Relaxed structures from a DFT study of interstitial H in amorphous In-Ga-Zn oxide (In:Ga:Zn = 5:1:6)

They can include metastable forms and reference structures, such as a clean host or a free molecule. Learned potentials proposed many of the starting structures, and made any amorphous part.

A periodic cell (Ga6HIn30O90Zn36, charge -1), relaxed in r2SCAN:
163
Lattice="12.7451 0 0 0 12.7451 0 0 0 12.7451" pbc="T T T"
O 9.447 2.443 0.046
O 6.176 1.509 0.062
O 6.77 4.463 0.168
Ga 2.974 5.131 0.204
O 10.551 6.305 0.219
O 9.002 12.459 0.172
O 1.129 11.531 0.303
O 4.139 6.494 0.53
O 9.392 8.932 0.545
O 4.747 10.974 0.52
O 3.734 3.482 0.567
Zn 11.328 9.222 0.737
Zn 8.587 3.966 0.832
O 1.283 1.729 0.879
O 1.41 5.701 1.052
Zn 2.951 11.588 1.143
Zn 12.37 12.52 1.119
Zn 12.487 2.861 1.175
Zn 9.006 10.821 1.219
In 5.77 3.062 1.444
O 11.009 11.062 1.41
O 2.527 9.45 1.513
In 9.147 6.988 1.564
O 7.117 7.063 1.694
Zn 3.29 7.641 1.8
In 9.393 1.244 1.878
In 5.731 9.61 1.889
O 11.519 1.257 2.13
O 7.675 2.52 2.201
In 2.621 2.291 2.295
O 12.251 8.569 2.311
O 9.132 4.949 2.377
O 7.703 10.065 2.477
O 2.963 12.705 2.811
O 4.615 2.175 2.937
O 12.282 3.921 2.895
O 4.847 8.065 3.04
O 2.805 4.255 3.095
In 1.086 5.439 3.236
In 1.255 9.374 3.191
O 0.411 11.408 3.209
O 9.124 12.349 3.249
O 5.91 4.621 3.386
Zn 6.231 6.615 3.364
O 2.112 7.306 3.387
O 9.653 7.519 3.509
O 5.377 11.05 3.527
In 11.054 11.425 3.511
Zn 10.646 4.921 3.599
In 4.87 0.328 3.736
Ga 11.375 8.137 3.832
In 7.88 3.653 3.931
Zn 7.367 11.491 3.854
O 9.704 2.374 3.977
Zn 8.451 9.042 4.021
Ga 1.524 12.636 3.972
O 1.296 1.763 4.093
In 11.841 2.153 4.162
O 11.97 6.309 4.188
Ga 4.236 4.375 4.259
O 6.837 0.521 4.574
O 10.392 9.749 4.58
O 2.718 9.864 4.7
O 7.21 7.546 4.801
In 3.647 7.857 4.828
Zn 9.211 0.771 4.912
O 11.274 0.19 4.991
O 0.046 8.76 5.045
O 9.198 4.836 5.134
O 4.321 5.933 5.349
Zn 8.874 6.69 5.278
Zn 4.537 10.592 5.254
O 1.505 5.106 5.519
O 7.659 10.244 5.48
O 3.787 3.203 5.658
O 1.454 12.181 5.754
O 4.376 12.543 5.817
In 1.66 3.011 5.999
O 7.057 3.049 5.95
In 0.336 6.767 5.956
O 12.34 2.821 6.153
O 4.799 8.991 6.311
Zn 6.72 8.564 6.354
O 2.205 7.674 6.508
In 1.533 9.767 6.463
Zn 12.342 12.375 6.454
In 6.379 0.737 6.558
In 10.942 9.245 6.629
O 8.704 0.271 6.718
Zn 5.433 3.554 6.775
Zn 8.518 4.074 6.79
O 9.6 7.632 6.752
Ga 8.265 11.168 6.922
Ga 2.869 12.547 6.915
In 3.054 5.746 7.096
O 12.491 10.546 7.254
O 12.18 7.681 7.544
O 2.22 1.42 7.582
Zn 11.506 3.755 7.676
O 2.823 10.89 7.746
O 6.68 11.683 7.731
O 9.659 10.479 7.834
O 5.219 1.76 7.914
O 9.656 2.921 7.873
O 4.558 4.602 8.105
In 10.609 6.296 8.132
O 11.892 0.25 8.227
O 1.875 4.234 8.205
In 9.961 0.936 8.305
O 8.269 5.392 8.322
O 6.565 8.443 8.334
Zn 4.528 8.709 8.277
H 0.287 8.443 8.551
In 3.401 2.798 8.752
O 3.477 7.121 8.895
Zn 0.668 1.283 8.97
Zn 12.416 11.216 9.167
O 0.71 8.924 9.342
O 12.18 2.85 9.389
Zn 8.749 3.811 9.441
In 7.253 6.833 9.4
Zn 9.59 9.622 9.583
In 6.444 10.84 9.588
Zn 5.929 1.496 9.669
Zn 2.606 10.667 9.72
Zn 4.188 5.485 9.833
O 10.281 7.711 9.799
O 4.562 10.056 9.819
O 1.288 12.115 9.892
O 7.446 2.64 10.231
In 0.883 4.173 10.236
O 9.672 0.863 10.342
In 1.937 7.425 10.302
O 1.96 2.254 10.41
O 4.683 2.886 10.432
O 0.231 6.203 10.497
O 11.132 10.57 10.499
O 5.859 5.781 10.618
Zn 11.86 8.618 10.553
O 8.059 10.127 10.566
O 9.982 4.436 10.707
O 6.359 12.649 10.658
Zn 6.261 3.886 11.12
O 2.675 5.288 11.081
Zn 9.777 6.276 11.186
In 10.978 2.624 11.252
O 2.606 9.176 11.268
O 7.985 7.056 11.372
Zn 10.531 12.158 11.512
In 1.328 0.476 11.737
In 7.973 1.132 11.71
Zn 3.544 2.24 11.838
Zn 4.443 9.57 11.794
O 11.956 0.741 11.937
Zn 7.92 8.928 12.029
O 3.378 0.368 12.235
O 12.479 3.879 12.211
O 12.638 8.35 12.293
Zn 5.252 12.625 12.355
In 12.52 6.069 12.584
O 5.991 8.733 12.588
In 6.169 6.555 12.656
Zn 1.323 9.619 12.697

A periodic cell (Ga6HIn30O90Zn36, charge -1), relaxed in HSE06:
163
Lattice="12.7451 0 0 0 12.7451 0 0 0 12.7451" pbc="T T T"
O 6.196 1.505 0.078
O 9.452 2.429 0.066
O 6.753 4.452 0.182
Ga 2.974 5.134 0.211
O 10.572 6.361 0.206
O 9.001 12.463 0.168
O 1.133 11.541 0.302
O 4.137 6.492 0.541
O 9.371 8.936 0.545
O 4.745 10.976 0.515
O 3.741 3.491 0.575
Zn 11.31 9.204 0.749
Zn 8.574 3.957 0.836
O 1.308 1.751 0.876
O 1.402 5.695 1.054
Zn 2.952 11.599 1.147
Zn 12.353 12.514 1.108
Zn 12.501 2.862 1.181
Zn 9.004 10.824 1.221
O 11.004 11.058 1.426
In 5.775 3.048 1.45
O 2.521 9.451 1.52
In 9.155 6.981 1.559
O 7.134 7.026 1.677
Zn 3.297 7.648 1.811
In 9.399 1.248 1.891
In 5.721 9.632 1.891
O 11.521 1.259 2.13
O 7.679 2.526 2.219
In 2.627 2.296 2.303
O 12.261 8.582 2.317
O 9.156 4.952 2.358
O 7.687 10.075 2.477
O 2.963 12.705 2.825
O 4.615 2.151 2.915
O 12.296 3.918 2.909
O 4.853 8.082 3.043
O 2.798 4.251 3.106
In 1.09 5.439 3.235
In 1.255 9.377 3.191
O 0.408 11.404 3.22
O 9.127 12.357 3.253
O 5.906 4.621 3.405
Zn 6.241 6.621 3.351
O 2.114 7.302 3.393
O 9.666 7.531 3.49
O 5.368 11.069 3.52
In 11.055 11.424 3.511
Zn 10.653 4.913 3.596
In 4.859 0.332 3.756
Ga 11.383 8.138 3.828
In 7.879 3.65 3.941
Zn 7.362 11.496 3.861
O 9.716 2.374 3.977
Zn 8.453 9.046 4.013
Ga 1.516 12.64 3.967
O 1.296 1.765 4.085
In 11.847 2.15 4.158
O 11.984 6.313 4.182
Ga 4.23 4.395 4.264
O 6.816 0.514 4.596
O 10.407 9.752 4.577
O 2.704 9.855 4.703
O 7.229 7.542 4.788
In 3.641 7.858 4.829
Zn 9.234 0.77 4.92
O 11.285 0.189 4.978
O 0.051 8.76 5.04
O 9.191 4.832 5.12
Zn 4.522 10.59 5.241
Zn 8.896 6.691 5.26
O 4.301 5.941 5.357
O 1.501 5.109 5.537
O 7.663 10.248 5.481
O 3.776 3.207 5.646
O 1.456 12.2 5.748
O 4.371 12.539 5.825
O 7.059 3.058 5.944
In 0.348 6.78 5.94
In 1.662 3.014 5.984
O 12.356 2.818 6.143
Zn 6.708 8.546 6.335
O 4.794 8.992 6.296
Zn 12.349 12.38 6.449
O 2.207 7.676 6.505
In 1.534 9.758 6.464
In 6.377 0.717 6.568
In 10.959 9.242 6.617
O 8.725 0.265 6.729
O 9.649 7.618 6.727
Zn 5.422 3.535 6.769
Zn 8.517 4.082 6.791
Ga 8.28 11.164 6.917
Ga 2.86 12.552 6.912
In 3.042 5.741 7.098
O 12.499 10.546 7.239
O 12.207 7.691 7.528
O 2.228 1.428 7.582
Zn 11.513 3.755 7.676
O 2.803 10.897 7.74
O 6.706 11.684 7.742
O 9.662 10.446 7.812
O 5.23 1.752 7.91
O 9.659 2.92 7.872
O 4.539 4.59 8.097
In 10.647 6.314 8.121
O 11.885 0.261 8.218
O 1.877 4.239 8.227
In 9.967 0.953 8.31
O 8.227 5.362 8.329
O 6.549 8.355 8.302
Zn 4.551 8.684 8.278
H 0.288 8.442 8.55
In 3.391 2.8 8.752
O 3.459 7.112 8.894
Zn 0.663 1.293 8.976
Zn 12.413 11.228 9.155
O 0.708 8.915 9.341
O 12.178 2.86 9.408
Zn 8.762 3.81 9.446
In 7.227 6.79 9.401
Zn 9.58 9.616 9.571
In 6.436 10.88 9.601
Zn 5.936 1.52 9.675
Zn 2.604 10.665 9.712
Zn 4.171 5.477 9.83
O 10.297 7.71 9.792
O 4.581 10.056 9.811
O 1.283 12.118 9.901
In 0.884 4.174 10.245
O 9.669 0.881 10.336
O 7.446 2.647 10.254
In 1.932 7.427 10.292
O 1.949 2.256 10.411
O 4.665 2.88 10.426
O 0.252 6.2 10.515
O 8.022 10.081 10.532
O 11.117 10.582 10.479
O 5.835 5.773 10.634
Zn 11.859 8.64 10.559
O 6.362 12.666 10.665
O 9.951 4.417 10.759
Zn 6.243 3.88 11.134
O 2.671 5.279 11.095
Zn 9.781 6.281 11.177
In 10.979 2.634 11.268
O 2.611 9.168 11.254
O 7.97 7.035 11.353
Zn 10.526 12.176 11.499
In 1.328 0.473 11.741
In 7.98 1.145 11.723
Zn 3.515 2.259 11.842
Zn 4.45 9.566 11.789
O 11.963 0.748 11.936
Zn 7.905 8.902 12.018
O 3.373 0.379 12.228
O 12.472 3.886 12.215
O 12.638 8.367 12.295
Zn 5.244 12.643 12.357
In 12.526 6.073 12.583
O 5.981 8.722 12.612
In 6.16 6.546 12.661
Zn 1.336 9.621 12.693
